Relaxed surfaces of N2Ca3 (P-1)

Miller indices refer to the conventional cell with roughly a = 6.4 Å, b = 6.4 Å, c = 21.6 Å, alpha = 86.2°, beta = 87.2°, gamma = 122.0°. A slab's termination, or an adsorbate's site, needn't be the most stable one. Unless it was free, the lattice is the bulk crystal's, which may come from another functional.

A (001) slab (24 Ca and 16 N atoms), relaxed in r2SCAN:
40
Lattice="6.1112 0 0 -3.02 5.4404 0 0 0 36.4207" pbc="T T F"
Ca 1.549 4.509 8.637
Ca 4.6 2.695 8.707
Ca 1.535 0.882 8.765
N 5.579 0.85 9.669
N 2.527 2.713 9.692
N -0.481 4.51 9.701
Ca 3.796 0.871 11.234
Ca 0.452 2.92 11.232
Ca 3.477 4.314 11.224
N 4.61 2.687 12.588
N 1.568 4.527 12.922
Ca 5.474 1.04 14.094
Ca 2.759 2.747 14.098
Ca -0.544 4.321 14.091
N 1.546 0.885 15.123
N 4.588 2.719 15.869
Ca 3.359 0.912 16.847
Ca -2.394 4.712 16.848
Ca 0.626 2.52 16.851
N 1.551 4.521 17.85
N 1.54 0.919 18.57
Ca 5.485 0.728 19.573
Ca 2.465 2.921 19.57
Ca -0.268 4.528 19.574
N -1.497 2.721 20.552
N 1.545 4.555 21.298
Ca 3.635 1.12 22.33
Ca 0.333 2.694 22.323
Ca -2.383 4.4 22.327
N 1.523 0.913 23.498
N -1.519 2.753 23.832
Ca -0.386 1.127 25.197
Ca 2.639 2.521 25.189
Ca -0.704 4.569 25.187
N 3.572 0.93 26.719
N 0.565 2.727 26.729
N -2.488 4.59 26.752
Ca -1.508 2.745 27.714
Ca 1.557 4.558 27.656
Ca 1.542 0.932 27.783
